Relaxed structures: Na5CuO2Te

In Na5CuO2Te, one Te atom in 4 was replaced by As, Sb or I. All runs used one cell of 36 atoms, in which the atoms and the lattice relaxed.

Na5CuO2Te (P4/mmm), relaxed in r2SCAN+D3(BJ):
{"group": "P4/mmm", "cell": {"a": 4.654, "c": 8.27}, "sites": [["Cu", "1b", 0, 0, 0.5], ["Na", "1a", 0, 0, 0], ["Na", "4i", 0, 0.5, 0.2583], ["O", "2g", 0, 0, 0.285], ["Te", "1c", 0.5, 0.5, 0]]}

Na5CuO2Te (P4/mmm), relaxed in r2SCANh:
{"group": "P4/mmm", "cell": {"a": 4.685, "c": 8.323}, "sites": [["Cu", "1b", 0, 0, 0.5], ["Na", "1a", 0, 0, 0], ["Na", "4i", 0, 0.5, 0.2571], ["O", "2g", 0, 0, 0.2861], ["Te", "1c", 0.5, 0.5, 0]]}

Na5CuO2Te (P4/mmm), relaxed in HSE06:
{"group": "P4/mmm", "cell": {"a": 4.696, "c": 8.41}, "sites": [["Cu", "1b", 0, 0, 0.5], ["Na", "1a", 0, 0, 0], ["Na", "4i", 0, 0.5, 0.2554], ["O", "2g", 0, 0, 0.2871], ["Te", "1c", 0.5, 0.5, 0]]}

As substituting for Te in Na5CuO2Te (P4/mmm), 1 in 4, spin-polarized, relaxed in r2SCAN:
{"group": "I4/mmm", "cell": {"a": 9.351, "c": 16.618}, "sites": [["As", "2b", 0, 0, 0.5], ["Cu", "8f", 0.25, 0.25, 0.25], ["Na", "8h", 0.2496, 0.2496, 0.5], ["Na", "16n", 0, 0.2429, 0.3732], ["Na", "16n", 0, 0.2514, 0.1296], ["O", "16m", 0.2497, 0.2497, 0.3571], ["Te", "2a", 0, 0, 0], ["Te", "4c", 0, 0.5, 0]]}

As substituting for Te in Na5CuO2Te (P4/mmm), 1 in 4, spin-polarized, relaxed in PBEsol (doubtful):
{"group": "I4/mmm", "cell": {"a": 9.34, "c": 16.636}, "sites": [["As", "2b", 0, 0, 0.5], ["Cu", "8f", 0.25, 0.25, 0.25], ["Na", "8h", 0.2489, 0.2489, 0.5], ["Na", "16n", 0, 0.2422, 0.373], ["Na", "16n", 0, 0.2513, 0.1299], ["O", "16m", 0.2499, 0.2499, 0.3569], ["Te", "2a", 0, 0, 0], ["Te", "4c", 0, 0.5, 0]]}

As substituting for Te in Na5CuO2Te (P4/mmm), 1 in 4, spin-polarized, relaxed in r2SCAN+D3(BJ):
{"group": "I4/mmm", "cell": {"a": 9.263, "c": 16.519}, "sites": [["As", "2b", 0, 0, 0.5], ["Cu", "8f", 0.25, 0.25, 0.25], ["Na", "8h", 0.2495, 0.2495, 0.5], ["Na", "16n", 0, 0.2428, 0.3731], ["Na", "16n", 0, 0.2514, 0.1297], ["O", "16m", 0.2497, 0.2497, 0.3575], ["Te", "2a", 0, 0, 0], ["Te", "4c", 0, 0.5, 0]]}

As substituting for Te in Na5CuO2Te (P4/mmm), 1 in 4, spin-polarized, relaxed in r2SCANh:
{"group": "I4/mmm", "cell": {"a": 9.318, "c": 16.64}, "sites": [["As", "2a", 0, 0, 0], ["Cu", "8f", 0.25, 0.25, 0.25], ["Na", "8h", 0.25, 0.25, 0.5], ["Na", "16n", 0, 0.2434, 0.1269], ["Na", "16n", 0, 0.2512, 0.3707], ["O", "16m", 0.2497, 0.2497, 0.1431], ["Te", "2b", 0, 0, 0.5], ["Te", "4c", 0, 0.5, 0]]}

As substituting for Te in Na5CuO2Te (P4/mmm), 1 in 4, spin-polarized, relaxed in HSE06:
{"group": "I4/mmm", "cell": {"a": 9.335, "c": 16.835}, "sites": [["As", "2b", 0, 0, 0.5], ["Cu", "8f", 0.25, 0.25, 0.25], ["Na", "8h", 0.2499, 0.2499, 0], ["Na", "16n", 0, 0.2436, 0.3737], ["Na", "16n", 0, 0.2511, 0.1284], ["O", "16m", 0.2498, 0.2498, 0.3564], ["Te", "2a", 0, 0, 0], ["Te", "4c", 0, 0.5, 0]]}

Sb substituting for Te in Na5CuO2Te (P4/mmm), 1 in 4, spin-polarized, relaxed in r2SCAN:
{"group": "I4/mmm", "cell": {"a": 9.398, "c": 16.712}, "sites": [["Cu", "8f", 0.25, 0.25, 0.25], ["Na", "8h", 0.2494, 0.2494, 0], ["Na", "16n", 0, 0.2485, 0.3697], ["Na", "16n", 0, 0.2497, 0.1291], ["O", "16m", 0.2485, 0.2485, 0.1435], ["Sb", "2b", 0, 0, 0.5], ["Te", "2a", 0, 0, 0], ["Te", "4c", 0, 0.5, 0]]}

Sb substituting for Te in Na5CuO2Te (P4/mmm), 1 in 4, spin-polarized, relaxed in PBEsol (doubtful):
{"group": "I4/mmm", "cell": {"a": 9.377, "c": 16.743}, "sites": [["Cu", "8f", 0.25, 0.25, 0.25], ["Na", "8h", 0.2498, 0.2498, 0], ["Na", "16n", 0, 0.2478, 0.3693], ["Na", "16n", 0, 0.2496, 0.1295], ["O", "16m", 0.2485, 0.2485, 0.1437], ["Sb", "2b", 0, 0, 0.5], ["Te", "2a", 0, 0, 0], ["Te", "4c", 0, 0.5, 0]]}

Sb substituting for Te in Na5CuO2Te (P4/mmm), 1 in 4, spin-polarized, relaxed in r2SCAN+D3(BJ):
{"group": "I4/mmm", "cell": {"a": 9.309, "c": 16.607}, "sites": [["Cu", "8f", 0.25, 0.25, 0.25], ["Na", "8h", 0.2493, 0.2493, 0], ["Na", "16n", 0, 0.2485, 0.3695], ["Na", "16n", 0, 0.2497, 0.1292], ["O", "16m", 0.2486, 0.2486, 0.143], ["Sb", "2b", 0, 0, 0.5], ["Te", "2a", 0, 0, 0], ["Te", "4c", 0, 0.5, 0]]}

Sb substituting for Te in Na5CuO2Te (P4/mmm), 1 in 4, spin-polarized, relaxed in r2SCANh:
{"group": "I4/mmm", "cell": {"a": 9.363, "c": 16.737}, "sites": [["Cu", "8f", 0.25, 0.25, 0.25], ["Na", "8h", 0.2489, 0.2489, 0], ["Na", "16n", 0, 0.2487, 0.3697], ["Na", "16n", 0, 0.2495, 0.1288], ["O", "16m", 0.2485, 0.2485, 0.1437], ["Sb", "2b", 0, 0, 0.5], ["Te", "2a", 0, 0, 0], ["Te", "4c", 0, 0.5, 0]]}

Sb substituting for Te in Na5CuO2Te (P4/mmm), 1 in 4, spin-polarized, relaxed in HSE06:
{"group": "I4/mmm", "cell": {"a": 9.376, "c": 16.946}, "sites": [["Cu", "8f", 0.25, 0.25, 0.25], ["Na", "8h", 0.2488, 0.2488, 0], ["Na", "16n", 0, 0.2486, 0.3705], ["Na", "16n", 0, 0.2495, 0.128], ["O", "16m", 0.2484, 0.2484, 0.1444], ["Sb", "2b", 0, 0, 0.5], ["Te", "2a", 0, 0, 0], ["Te", "4c", 0, 0.5, 0]]}

I substituting for Te in Na5CuO2Te (P4/mmm), 1 in 4, spin-polarized, relaxed in r2SCAN:
{"group": "I4/mmm", "cell": {"a": 9.408, "c": 16.539}, "sites": [["Cu", "8f", 0.25, 0.25, 0.25], ["I", "2a", 0, 0, 0], ["Na", "8h", 0.2445, 0.2445, 0.5], ["Na", "16n", 0, 0.252, 0.3681], ["Na", "16n", 0, 0.2647, 0.1369], ["O", "16m", 0.2477, 0.2477, 0.1416], ["Te", "2b", 0, 0, 0.5], ["Te", "4c", 0, 0.5, 0]]}

I substituting for Te in Na5CuO2Te (P4/mmm), 1 in 4, spin-polarized, relaxed in PBEsol:
{"group": "I4/mmm", "cell": {"a": 9.415, "c": 16.548}, "sites": [["Cu", "8f", 0.25, 0.25, 0.25], ["I", "2b", 0, 0, 0.5], ["Na", "8h", 0.2439, 0.2439, 0], ["Na", "16n", 0, 0.2493, 0.1321], ["Na", "16n", 0, 0.2611, 0.3638], ["O", "16m", 0.2478, 0.2478, 0.3583], ["Te", "2a", 0, 0, 0], ["Te", "4c", 0, 0.5, 0]]}

I substituting for Te in Na5CuO2Te (P4/mmm), 1 in 4, spin-polarized, relaxed in r2SCAN+D3(BJ):
{"group": "I4/mmm", "cell": {"a": 9.317, "c": 16.436}, "sites": [["Cu", "8f", 0.25, 0.25, 0.25], ["I", "2b", 0, 0, 0.5], ["Na", "8h", 0.2446, 0.2446, 0], ["Na", "16n", 0, 0.2519, 0.132], ["Na", "16n", 0, 0.2645, 0.3631], ["O", "16m", 0.2476, 0.2476, 0.3588], ["Te", "2a", 0, 0, 0], ["Te", "4c", 0, 0.5, 0]]}
